Relaxed structures from a DFT study of these cases:
- a 2-atom Pd cluster on TiN(111), with a full layer of NH in the places of the next N
- a single Pd adatom on TiN(111), with a full layer of NH in the places of the next N
- a 3-atom Pd cluster on TiN(111), with a full layer of NH in the places of the next N
- a 4-atom Pd cluster on TiN(111), with a full layer of NH in the places of the next N
- a 5-atom Pd cluster on TiN(111), with a full layer of NH in the places of the next N
- a 6-atom Pd cluster on TiN(111), with a full layer of NH in the places of the next N

They can include metastable forms and reference structures, such as a clean host or a free molecule. Learned potentials proposed many of the starting structures, and made any amorphous part.

A slab (H12N48O12PdTi48), relaxed in r2SCAN+rVV10 with the first 48 atoms held:
121
Lattice="10.3475 0 0 -5.1737 8.9612 0 0 0 28.9" pbc="T T F"
O 1.725 0 2
O 6.898 0 2
O -0.862 1.494 2
O 4.311 1.494 2
O 1.725 2.987 2
O 6.898 2.987 2
O -0.862 4.481 2
O 4.311 4.481 2
O -3.449 5.974 2
O 1.725 5.974 2
O -0.862 7.468 2
O 4.311 7.468 2
Ti 3.449 0 2.95
Ti 8.623 0 2.95
Ti 0.862 1.494 2.95
Ti 6.036 1.494 2.95
Ti -1.725 2.987 2.95
Ti 3.449 2.987 2.95
Ti 0.862 4.481 2.95
Ti 6.036 4.481 2.95
Ti -1.725 5.974 2.95
Ti 3.449 5.974 2.95
Ti -4.312 7.468 2.95
Ti 0.862 7.468 2.95
N 0 0 4.17
N 5.174 0 4.17
N 2.587 1.494 4.17
N 7.761 1.494 4.17
N 0 2.987 4.17
N 5.174 2.987 4.17
N -2.587 4.481 4.17
N 2.587 4.481 4.17
N 0 5.974 4.17
N 5.174 5.974 4.17
N -2.587 7.468 4.17
N 2.587 7.468 4.17
Ti 1.725 0 5.389
Ti 6.898 0 5.389
Ti -0.862 1.494 5.389
Ti 4.311 1.494 5.389
Ti 1.725 2.987 5.389
Ti 6.898 2.987 5.389
Ti -0.862 4.481 5.389
Ti 4.311 4.481 5.389
Ti -3.449 5.974 5.389
Ti 1.725 5.974 5.389
Ti -0.862 7.468 5.389
Ti 4.311 7.468 5.389
N 3.449 0.001 6.603
N 8.622 -0.001 6.603
N 0.861 1.496 6.607
N 6.036 1.494 6.604
N -1.722 2.987 6.607
N 3.447 2.989 6.607
N 0.862 4.481 6.609
N 6.037 4.481 6.603
N -1.722 5.974 6.607
N 3.448 5.973 6.607
N -4.312 7.468 6.604
N 0.861 7.466 6.607
Ti 5.171 0.001 7.819
Ti 2.588 1.491 7.821
Ti 7.762 1.49 7.82
Ti 0.003 2.993 7.833
Ti 5.176 2.99 7.82
Ti 2.58 4.481 7.833
Ti 7.758 4.48 7.82
Ti 0.004 5.968 7.833
Ti 5.176 5.971 7.819
Ti -2.586 7.47 7.819
Ti 2.588 7.469 7.821
Ti 5.17 8.96 7.82
N 1.725 0 9.042
N 6.899 0.001 9.042
N 4.312 1.493 9.042
N 9.482 1.488 9.039
N 6.897 2.987 9.042
N 4.318 4.481 9.038
N -3.45 5.974 9.042
N -0.866 7.473 9.038
N 4.312 7.469 9.042
N 1.716 3.003 9.064
N -0.845 4.481 9.063
N 1.716 5.96 9.063
Ti 3.449 0 10.289
Ti 0.866 1.487 10.258
Ti 6.035 1.494 10.268
Ti 3.453 2.98 10.256
Ti 8.614 2.987 10.257
Ti 6.037 4.481 10.291
Ti -1.733 5.973 10.255
Ti 3.454 5.983 10.254
Ti -4.311 7.468 10.268
Ti 0.867 7.475 10.255
Ti 3.448 8.96 10.291
Ti 0.863 4.481 10.382
N 0 0 11.345
N 5.173 0.001 11.345
N 2.589 1.488 11.34
N 7.759 1.495 11.346
N 5.173 2.987 11.346
N 7.754 4.481 11.341
N 5.173 5.976 11.346
N -2.588 7.468 11.345
N 2.589 7.474 11.341
N -0.029 2.939 11.376
N 2.645 4.481 11.381
N -0.03 6.025 11.381
H 2.993 4.48 12.347
H -0.207 6.321 12.348
H 5.189 0.013 12.36
H 2.562 1.542 12.354
H 7.743 1.491 12.36
H -0.179 2.679 12.357
H 5.187 2.967 12.361
H -2.517 4.48 12.354
H 5.184 5.99 12.36
H 2.55 7.396 12.353
H -2.609 7.461 12.36
H 5.184 8.941 12.36
Pd 0.889 4.521 12.999

A slab (H12N48O12PdTi48), relaxed in r2SCAN+rVV10 with the first 48 atoms held:
121
Lattice="10.3475 0 0 -5.1737 8.9612 0 0 0 28.9" pbc="T T F"
O 1.725 0 2
O 6.898 0 2
O -0.862 1.494 2
O 4.311 1.494 2
O 1.725 2.987 2
O 6.898 2.987 2
O -0.862 4.481 2
O 4.311 4.481 2
O -3.449 5.974 2
O 1.725 5.974 2
O -0.862 7.468 2
O 4.311 7.468 2
Ti 3.449 0 2.95
Ti 8.623 0 2.95
Ti 0.862 1.494 2.95
Ti 6.036 1.494 2.95
Ti -1.725 2.987 2.95
Ti 3.449 2.987 2.95
Ti 0.862 4.481 2.95
Ti 6.036 4.481 2.95
Ti -1.725 5.974 2.95
Ti 3.449 5.974 2.95
Ti -4.312 7.468 2.95
Ti 0.862 7.468 2.95
N 0 0 4.17
N 5.174 0 4.17
N 2.587 1.494 4.17
N 7.761 1.494 4.17
N 0 2.987 4.17
N 5.174 2.987 4.17
N -2.587 4.481 4.17
N 2.587 4.481 4.17
N 0 5.974 4.17
N 5.174 5.974 4.17
N -2.587 7.468 4.17
N 2.587 7.468 4.17
Ti 1.725 0 5.389
Ti 6.898 0 5.389
Ti -0.862 1.494 5.389
Ti 4.311 1.494 5.389
Ti 1.725 2.987 5.389
Ti 6.898 2.987 5.389
Ti -0.862 4.481 5.389
Ti 4.311 4.481 5.389
Ti -3.449 5.974 5.389
Ti 1.725 5.974 5.389
Ti -0.862 7.468 5.389
Ti 4.311 7.468 5.389
N 3.45 0 6.602
N 8.623 0 6.608
N 0.861 1.492 6.606
N 6.038 1.493 6.605
N 3.449 2.987 6.603
N 8.622 2.985 6.605
N 0.862 4.48 6.602
N 6.035 4.482 6.602
N -1.725 5.974 6.603
N 3.448 5.977 6.606
N -4.313 7.47 6.606
N 0.864 7.468 6.606
Ti 5.171 0 7.82
Ti 10.34 0 7.831
Ti 2.589 1.49 7.818
Ti 7.764 1.487 7.831
Ti 0.001 2.989 7.819
Ti 5.175 2.991 7.817
Ti 2.583 4.48 7.817
Ti 7.757 4.481 7.817
Ti 0.001 5.97 7.818
Ti 5.176 5.971 7.818
Ti -2.585 7.47 7.818
Ti 2.59 7.474 7.832
N 1.731 0 9.038
N 4.31 1.494 9.041
N 1.725 2.988 9.041
N 6.895 2.993 9.036
N -0.861 4.481 9.04
N 4.312 4.48 9.041
N -3.449 5.973 9.041
N 1.722 5.968 9.037
N -0.864 7.468 9.041
N 6.915 0 9.062
N 9.477 1.479 9.062
N 4.302 7.484 9.062
Ti -1.718 2.996 10.249
Ti 3.452 0 10.291
Ti 0.866 1.501 10.256
Ti 6.028 1.494 10.251
Ti 3.451 2.987 10.266
Ti 0.864 4.48 10.29
Ti 6.037 4.482 10.289
Ti -1.724 5.974 10.265
Ti 3.454 5.969 10.253
Ti -4.308 7.463 10.256
Ti 0.855 7.468 10.254
Ti 8.621 0.002 10.381
N 5.168 0 11.339
N 2.588 1.495 11.343
N 0.004 2.992 11.339
N 5.174 2.987 11.344
N -2.586 4.481 11.344
N 2.589 4.481 11.344
N 0 5.974 11.344
N 5.177 5.97 11.339
N -2.586 7.467 11.344
N 0.054 0 11.371
N 7.731 1.548 11.383
N 2.559 7.418 11.377
H 7.541 1.889 12.335
H 5.257 0.003 12.351
H 2.591 1.511 12.358
H -0.042 2.926 12.352
H 5.151 2.981 12.359
H -2.57 4.499 12.359
H 2.6 4.462 12.358
H -0.02 5.978 12.358
H 5.142 6.024 12.353
H 2.404 7.129 12.35
H -2.58 7.449 12.358
H -4.854 8.957 12.362
Pd 8.524 0.057 13.001

A slab (H12N48O12PdTi48), relaxed in RPBE with the first 48 atoms held:
121
Lattice="10.3475 0 0 -5.1737 8.9612 0 0 0 28.9" pbc="T T F"
O 1.725 0 2
O 6.898 0 2
O -0.862 1.494 2
O 4.311 1.494 2
O 1.725 2.987 2
O 6.898 2.987 2
O -0.862 4.481 2
O 4.311 4.481 2
O -3.449 5.974 2
O 1.725 5.974 2
O -0.862 7.468 2
O 4.311 7.468 2
Ti 3.449 0 2.95
Ti 8.623 0 2.95
Ti 0.862 1.494 2.95
Ti 6.036 1.494 2.95
Ti -1.725 2.987 2.95
Ti 3.449 2.987 2.95
Ti 0.862 4.481 2.95
Ti 6.036 4.481 2.95
Ti -1.725 5.974 2.95
Ti 3.449 5.974 2.95
Ti -4.312 7.468 2.95
Ti 0.862 7.468 2.95
N 0 0 4.17
N 5.174 0 4.17
N 2.587 1.494 4.17
N 7.761 1.494 4.17
N 0 2.987 4.17
N 5.174 2.987 4.17
N -2.587 4.481 4.17
N 2.587 4.481 4.17
N 0 5.974 4.17
N 5.174 5.974 4.17
N -2.587 7.468 4.17
N 2.587 7.468 4.17
Ti 1.725 0 5.389
Ti 6.898 0 5.389
Ti -0.862 1.494 5.389
Ti 4.311 1.494 5.389
Ti 1.725 2.987 5.389
Ti 6.898 2.987 5.389
Ti -0.862 4.481 5.389
Ti 4.311 4.481 5.389
Ti -3.449 5.974 5.389
Ti 1.725 5.974 5.389
Ti -0.862 7.468 5.389
Ti 4.311 7.468 5.389
N 3.45 0 6.635
N 8.623 0 6.642
N 0.861 1.492 6.641
N 6.038 1.493 6.641
N 3.449 2.987 6.637
N 8.623 2.984 6.641
N 0.862 4.481 6.635
N 6.036 4.481 6.635
N -1.724 5.974 6.637
N 3.449 5.977 6.641
N -4.314 7.47 6.641
N 0.865 7.469 6.641
Ti 5.169 0 7.877
Ti 10.338 0 7.896
Ti 2.588 1.49 7.877
Ti 7.765 1.486 7.896
Ti 0.003 2.992 7.876
Ti 5.176 2.99 7.877
Ti 2.584 4.481 7.877
Ti 7.758 4.48 7.877
Ti 0.002 5.972 7.877
Ti 5.177 5.97 7.876
Ti -2.586 7.471 7.877
Ti 2.591 7.476 7.896
N 1.729 0 9.114
N 6.916 0 9.142
N 4.31 1.493 9.115
N 9.476 1.478 9.143
N 1.725 2.988 9.116
N 6.896 2.991 9.113
N -0.861 4.481 9.116
N 4.313 4.481 9.116
N -3.449 5.973 9.116
N 1.723 5.97 9.113
N -0.864 7.468 9.116
N 4.302 7.485 9.143
Ti 6.024 1.492 10.345
Ti -1.716 2.996 10.345
Ti 3.457 5.967 10.348
Ti 0.851 7.468 10.347
Ti 3.449 -0.001 10.386
Ti 0.866 1.502 10.35
Ti 3.45 2.987 10.361
Ti 0.865 4.481 10.385
Ti 6.038 4.479 10.384
Ti -1.724 5.973 10.361
Ti 6.039 7.459 10.351
Ti 8.619 0.002 10.527
N 0.05 0 11.496
N 2.587 1.495 11.466
N 7.734 1.54 11.514
N 0.007 2.996 11.46
N 5.174 2.985 11.467
N -2.584 4.479 11.467
N 2.589 4.481 11.467
N 0 5.975 11.466
N 5.18 5.965 11.461
N 2.561 7.422 11.506
N -2.588 7.465 11.466
N -0.012 8.96 11.459
H 0.293 0.003 12.496
H 5.24 0.002 12.477
H 2.596 1.51 12.486
H 7.551 1.885 12.47
H -0.026 2.947 12.48
H 5.15 2.981 12.487
H -2.569 4.503 12.487
H 2.602 4.459 12.487
H -0.021 5.978 12.487
H 5.152 6.011 12.481
H 2.405 7.131 12.484
H -2.577 7.45 12.487
Pd 8.483 0.048 13.286

A slab (H12N48O12PdTi48), relaxed in PBEsol with the first 48 atoms held:
121
Lattice="10.3475 0 0 -5.1737 8.9612 0 0 0 28.9" pbc="T T F"
O 1.725 0 2
O 6.898 0 2
O -0.862 1.494 2
O 4.311 1.494 2
O 1.725 2.987 2
O 6.898 2.987 2
O -0.862 4.481 2
O 4.311 4.481 2
O -3.449 5.974 2
O 1.725 5.974 2
O -0.862 7.468 2
O 4.311 7.468 2
Ti 3.449 0 2.95
Ti 8.623 0 2.95
Ti 0.862 1.494 2.95
Ti 6.036 1.494 2.95
Ti -1.725 2.987 2.95
Ti 3.449 2.987 2.95
Ti 0.862 4.481 2.95
Ti 6.036 4.481 2.95
Ti -1.725 5.974 2.95
Ti 3.449 5.974 2.95
Ti -4.312 7.468 2.95
Ti 0.862 7.468 2.95
N 0 0 4.17
N 5.174 0 4.17
N 2.587 1.494 4.17
N 7.761 1.494 4.17
N 0 2.987 4.17
N 5.174 2.987 4.17
N -2.587 4.481 4.17
N 2.587 4.481 4.17
N 0 5.974 4.17
N 5.174 5.974 4.17
N -2.587 7.468 4.17
N 2.587 7.468 4.17
Ti 1.725 0 5.389
Ti 6.898 0 5.389
Ti -0.862 1.494 5.389
Ti 4.311 1.494 5.389
Ti 1.725 2.987 5.389
Ti 6.898 2.987 5.389
Ti -0.862 4.481 5.389
Ti 4.311 4.481 5.389
Ti -3.449 5.974 5.389
Ti 1.725 5.974 5.389
Ti -0.862 7.468 5.389
Ti 4.311 7.468 5.389
N 3.451 0 6.591
N 8.623 0 6.596
N 0.862 1.492 6.593
N 6.038 1.494 6.593
N 3.449 2.987 6.591
N 8.622 2.985 6.593
N 0.862 4.479 6.591
N 6.035 4.482 6.591
N -1.724 5.974 6.59
N 3.448 5.976 6.593
N -4.312 7.47 6.593
N 0.864 7.467 6.593
Ti 5.174 0 7.801
Ti 10.342 0 7.809
Ti 2.589 1.492 7.8
Ti 7.763 1.489 7.809
Ti 0 2.987 7.801
Ti 5.175 2.99 7.799
Ti 2.584 4.48 7.799
Ti 7.758 4.481 7.799
Ti 0.001 5.971 7.8
Ti 5.174 5.974 7.8
Ti -2.585 7.47 7.799
Ti 2.589 7.472 7.809
N 1.731 0 9.008
N 6.914 0 9.028
N 4.311 1.494 9.01
N 9.477 1.479 9.029
N 1.725 2.987 9.011
N 6.896 2.993 9.006
N -0.862 4.481 9.01
N 4.312 4.481 9.011
N -3.449 5.974 9.011
N 1.722 5.969 9.007
N -0.863 7.467 9.01
N 4.302 7.484 9.03
Ti 3.454 -0.001 10.247
Ti 0.867 1.499 10.215
Ti 6.027 1.494 10.209
Ti -1.719 2.995 10.208
Ti 3.45 2.987 10.222
Ti 0.862 4.477 10.246
Ti 6.036 4.483 10.245
Ti -1.724 5.973 10.222
Ti 3.454 5.968 10.212
Ti -4.308 7.463 10.216
Ti 0.854 7.466 10.212
Ti 8.621 0.001 10.311
N 0.054 0 11.334
N 5.166 -0.001 11.297
N 2.589 1.495 11.302
N 7.729 1.549 11.349
N 0.005 2.992 11.298
N 5.174 2.987 11.303
N -2.586 4.481 11.303
N 2.589 4.48 11.302
N 0 5.973 11.302
N 5.178 5.969 11.299
N 2.559 7.417 11.342
N -2.586 7.466 11.302
H 0.315 0 12.338
H 5.281 0.003 12.316
H 2.595 1.509 12.325
H 7.536 1.909 12.305
H -0.052 2.909 12.318
H 5.148 2.983 12.326
H -2.571 4.504 12.326
H 2.599 4.458 12.326
H -0.022 5.978 12.325
H 5.131 6.043 12.319
H 2.396 7.115 12.322
H -2.576 7.452 12.325
Pd 8.521 0.05 12.879

A slab (H12N48O12Pd2Ti48), relaxed in r2SCAN+rVV10 with the first 48 atoms held:
122
Lattice="10.3475 0 0 -5.1737 8.9612 0 0 0 28.9" pbc="T T F"
O 1.725 0 2
O 6.898 0 2
O -0.862 1.494 2
O 4.311 1.494 2
O 1.725 2.987 2
O 6.898 2.987 2
O -0.862 4.481 2
O 4.311 4.481 2
O -3.449 5.974 2
O 1.725 5.974 2
O -0.862 7.468 2
O 4.311 7.468 2
Ti 3.449 0 2.95
Ti 8.623 0 2.95
Ti 0.862 1.494 2.95
Ti 6.036 1.494 2.95
Ti -1.725 2.987 2.95
Ti 3.449 2.987 2.95
Ti 0.862 4.481 2.95
Ti 6.036 4.481 2.95
Ti -1.725 5.974 2.95
Ti 3.449 5.974 2.95
Ti -4.312 7.468 2.95
Ti 0.862 7.468 2.95
N 0 0 4.17
N 5.174 0 4.17
N 2.587 1.494 4.17
N 7.761 1.494 4.17
N 0 2.987 4.17
N 5.174 2.987 4.17
N -2.587 4.481 4.17
N 2.587 4.481 4.17
N 0 5.974 4.17
N 5.174 5.974 4.17
N -2.587 7.468 4.17
N 2.587 7.468 4.17
Ti 1.725 0 5.389
Ti 6.898 0 5.389
Ti -0.862 1.494 5.389
Ti 4.311 1.494 5.389
Ti 1.725 2.987 5.389
Ti 6.898 2.987 5.389
Ti -0.862 4.481 5.389
Ti 4.311 4.481 5.389
Ti -3.449 5.974 5.389
Ti 1.725 5.974 5.389
Ti -0.862 7.468 5.389
Ti 4.311 7.468 5.389
N 8.623 0.002 6.603
N 0.861 1.493 6.608
N 6.035 1.493 6.608
N -1.726 2.989 6.61
N 3.452 2.984 6.606
N 0.861 4.48 6.603
N 6.038 4.479 6.606
N -1.725 5.973 6.61
N 3.452 5.973 6.603
N -4.31 7.468 6.607
N 0.861 7.466 6.605
N -1.725 8.959 6.608
Ti 2.592 1.496 7.819
Ti 7.764 1.487 7.824
Ti 0.001 2.994 7.825
Ti 5.178 2.991 7.826
Ti 2.58 4.474 7.802
Ti 7.747 4.479 7.833
Ti 0.001 5.968 7.825
Ti 5.181 5.967 7.815
Ti -2.587 7.466 7.831
Ti 2.593 7.466 7.812
Ti -0.002 8.953 7.826
Ti 5.171 8.958 7.829
N 1.725 0.002 9.044
N 6.898 -0.001 9.048
N 4.307 1.491 9.042
N 9.483 1.493 9.049
N 1.721 2.987 9.047
N -0.854 4.481 9.046
N 4.327 4.474 9.039
N 1.722 5.972 9.032
N -0.859 7.469 9.049
N 4.311 7.474 9.024
N 6.888 3.002 9.062
N 6.894 5.963 9.062
Ti 3.437 5.969 10.195
Ti 0.849 1.48 10.28
Ti 6.025 1.508 10.28
Ti 3.436 2.996 10.272
Ti 8.625 2.98 10.26
Ti 0.891 4.473 10.325
Ti -1.703 5.983 10.265
Ti 0.865 7.476 10.286
Ti 6.023 7.465 10.275
Ti -1.737 8.957 10.302
Ti 3.431 8.955 10.298
Ti 6.036 4.491 10.357
N 5.17 0.001 11.344
N 2.579 1.491 11.342
N 7.756 1.494 11.341
N 2.594 4.487 11.343
N -2.579 7.475 11.338
N 2.586 7.46 11.334
N 5.162 8.96 11.349
N -0.007 2.985 11.351
N 5.145 2.955 11.355
N -2.55 4.487 11.395
N 0.006 5.973 11.355
N 5.131 6.037 11.384
H -2.161 4.366 12.334
H 4.531 6.279 12.288
H 2.682 7.307 12.347
H -2.653 7.388 12.349
H 5.184 0.003 12.359
H 2.583 1.537 12.356
H 7.747 1.497 12.356
H 0.045 2.959 12.364
H 5.06 2.985 12.373
H 2.835 4.639 12.361
H 0.051 5.99 12.369
H 5.156 8.882 12.362
Pd 6.122 5.075 12.976
Pd 3.826 5.672 13.957

A slab (H12N48O12Pd2Ti48), relaxed in r2SCAN+rVV10 with the first 48 atoms held:
122
Lattice="10.3475 0 0 -5.1737 8.9612 0 0 0 28.9" pbc="T T F"
O 1.725 0 2
O 6.898 0 2
O -0.862 1.494 2
O 4.311 1.494 2
O 1.725 2.987 2
O 6.898 2.987 2
O -0.862 4.481 2
O 4.311 4.481 2
O -3.449 5.974 2
O 1.725 5.974 2
O -0.862 7.468 2
O 4.311 7.468 2
Ti 3.449 0 2.95
Ti 8.623 0 2.95
Ti 0.862 1.494 2.95
Ti 6.036 1.494 2.95
Ti -1.725 2.987 2.95
Ti 3.449 2.987 2.95
Ti 0.862 4.481 2.95
Ti 6.036 4.481 2.95
Ti -1.725 5.974 2.95
Ti 3.449 5.974 2.95
Ti -4.312 7.468 2.95
Ti 0.862 7.468 2.95
N 0 0 4.17
N 5.174 0 4.17
N 2.587 1.494 4.17
N 7.761 1.494 4.17
N 0 2.987 4.17
N 5.174 2.987 4.17
N -2.587 4.481 4.17
N 2.587 4.481 4.17
N 0 5.974 4.17
N 5.174 5.974 4.17
N -2.587 7.468 4.17
N 2.587 7.468 4.17
Ti 1.725 0 5.389
Ti 6.898 0 5.389
Ti -0.862 1.494 5.389
Ti 4.311 1.494 5.389
Ti 1.725 2.987 5.389
Ti 6.898 2.987 5.389
Ti -0.862 4.481 5.389
Ti 4.311 4.481 5.389
Ti -3.449 5.974 5.389
Ti 1.725 5.974 5.389
Ti -0.862 7.468 5.389
Ti 4.311 7.468 5.389
N 0.864 1.494 6.608
N 6.036 1.49 6.602
N -1.723 2.988 6.602
N 3.447 2.988 6.602
N 0.861 4.483 6.609
N 6.037 4.48 6.605
N -1.724 5.973 6.61
N 3.45 5.974 6.608
N -4.309 7.467 6.607
N 0.862 7.465 6.605
N -1.726 8.959 6.606
N 3.451 8.957 6.605
Ti 2.591 1.493 7.827
Ti 7.769 1.495 7.8
Ti -0.007 2.988 7.823
Ti 5.171 2.979 7.81
Ti -2.583 4.475 7.824
Ti 2.589 4.473 7.821
Ti 0.007 5.984 7.831
Ti 5.182 5.97 7.824
Ti -2.586 7.466 7.829
Ti 2.58 7.465 7.824
Ti 0.002 8.951 7.813
Ti 5.169 8.957 7.817
N 1.723 0 9.043
N -0.861 1.496 9.046
N 4.306 1.496 9.023
N 1.726 2.988 9.047
N 6.901 2.987 9.031
N -0.867 4.473 9.045
N 4.312 4.479 9.047
N 6.896 5.971 9.049
N 4.316 7.469 9.041
N 1.722 8.943 9.038
N 1.716 5.99 9.062
N -0.85 7.465 9.062
Ti 6.047 1.5 10.195
Ti 3.458 0.008 10.274
Ti 8.623 0.015 10.27
Ti 0.882 1.498 10.279
Ti 3.463 3 10.297
Ti 8.616 2.958 10.323
Ti 0.868 4.475 10.258
Ti 6.027 4.481 10.286
Ti -1.744 5.958 10.265
Ti 3.442 5.99 10.278
Ti -4.301 7.476 10.302
Ti 0.852 7.473 10.357
N 0.007 0.004 11.341
N 2.594 1.501 11.348
N 7.754 1.49 11.341
N 0.006 2.991 11.349
N 5.182 2.982 11.332
N 2.589 4.483 11.341
N 5.175 5.976 11.343
N -2.597 7.463 11.337
N 5.141 0.068 11.385
N 7.759 4.474 11.354
N -0.022 5.945 11.395
N 2.63 7.475 11.353
H 5.226 0.712 12.289
H 5.247 2.836 12.348
H -0.12 5.551 12.335
H -2.489 7.493 12.349
H 10.304 0.032 12.355
H 7.512 1.355 12.36
H 2.658 1.475 12.362
H -0.002 2.938 12.363
H 7.714 4.436 12.368
H 2.577 4.507 12.356
H 5.166 5.97 12.358
H 2.653 7.562 12.372
Pd 0.306 7.694 12.978
Pd 6.101 1.022 13.955

A slab (H12N48O12Pd2Ti48), relaxed in RPBE with the first 48 atoms held:
122
Lattice="10.3475 0 0 -5.1737 8.9612 0 0 0 28.9" pbc="T T F"
O 1.725 0 2
O 6.898 0 2
O -0.862 1.494 2
O 4.311 1.494 2
O 1.725 2.987 2
O 6.898 2.987 2
O -0.862 4.481 2
O 4.311 4.481 2
O -3.449 5.974 2
O 1.725 5.974 2
O -0.862 7.468 2
O 4.311 7.468 2
Ti 3.449 0 2.95
Ti 8.623 0 2.95
Ti 0.862 1.494 2.95
Ti 6.036 1.494 2.95
Ti -1.725 2.987 2.95
Ti 3.449 2.987 2.95
Ti 0.862 4.481 2.95
Ti 6.036 4.481 2.95
Ti -1.725 5.974 2.95
Ti 3.449 5.974 2.95
Ti -4.312 7.468 2.95
Ti 0.862 7.468 2.95
N 0 0 4.17
N 5.174 0 4.17
N 2.587 1.494 4.17
N 7.761 1.494 4.17
N 0 2.987 4.17
N 5.174 2.987 4.17
N -2.587 4.481 4.17
N 2.587 4.481 4.17
N 0 5.974 4.17
N 5.174 5.974 4.17
N -2.587 7.468 4.17
N 2.587 7.468 4.17
Ti 1.725 0 5.389
Ti 6.898 0 5.389
Ti -0.862 1.494 5.389
Ti 4.311 1.494 5.389
Ti 1.725 2.987 5.389
Ti 6.898 2.987 5.389
Ti -0.862 4.481 5.389
Ti 4.311 4.481 5.389
Ti -3.449 5.974 5.389
Ti 1.725 5.974 5.389
Ti -0.862 7.468 5.389
Ti 4.311 7.468 5.389
N 8.622 0.003 6.635
N 0.86 1.493 6.641
N 6.035 1.495 6.642
N 3.451 2.984 6.639
N 8.62 2.99 6.643
N 0.861 4.48 6.635
N 6.038 4.48 6.639
N -1.725 5.973 6.644
N 3.452 5.973 6.636
N -4.31 7.467 6.64
N 0.861 7.467 6.638
N -1.726 8.959 6.641
Ti 2.59 1.495 7.88
Ti 7.764 1.488 7.879
Ti 0.001 2.995 7.881
Ti 5.178 2.994 7.888
Ti 2.581 4.476 7.862
Ti 7.747 4.481 7.898
Ti 0.001 5.969 7.881
Ti 5.179 5.967 7.877
Ti -2.59 7.465 7.888
Ti 2.593 7.468 7.868
Ti -0.003 8.955 7.882
Ti 5.17 8.957 7.884
N 1.724 0.002 9.117
N 4.308 1.492 9.118
N 9.482 1.493 9.121
N 1.721 2.986 9.122
N 6.886 3.003 9.141
N -0.856 4.48 9.12
N 4.326 4.475 9.118
N 1.725 5.972 9.106
N 6.891 5.964 9.14
N -0.857 7.469 9.122
N 4.311 7.472 9.1
N 1.724 8.96 9.121
Ti 3.433 5.967 10.292
Ti 0.847 1.478 10.376
Ti 6.027 1.508 10.371
Ti 3.436 2.995 10.369
Ti 8.62 2.979 10.356
Ti 0.877 4.47 10.408
Ti -1.705 5.982 10.357
Ti 0.867 7.474 10.382
Ti 6.03 7.468 10.361
Ti 3.434 8.949 10.39
Ti -1.734 8.956 10.397
Ti 6.036 4.497 10.471
N 5.172 0 11.465
N 10.337 0 11.469
N 2.579 1.489 11.463
N 7.757 1.491 11.46
N -0.008 2.984 11.471
N 5.147 2.955 11.477
N -2.557 4.487 11.513
N 2.586 4.487 11.463
N 0.005 5.972 11.473
N 5.14 6.034 11.543
N -2.574 7.479 11.456
N 2.588 7.458 11.457
H 4.519 6.339 12.393
H 5.188 0 12.485
H 2.572 1.517 12.483
H 7.752 1.488 12.481
H 0.029 2.96 12.49
H 5.085 2.977 12.5
H -2.22 4.401 12.481
H 2.761 4.639 12.476
H 0.044 5.989 12.493
H 2.696 7.308 12.479
H -2.655 7.394 12.472
H 5.15 8.876 12.488
Pd 6.072 5.16 13.243
Pd 3.877 6.057 14.352
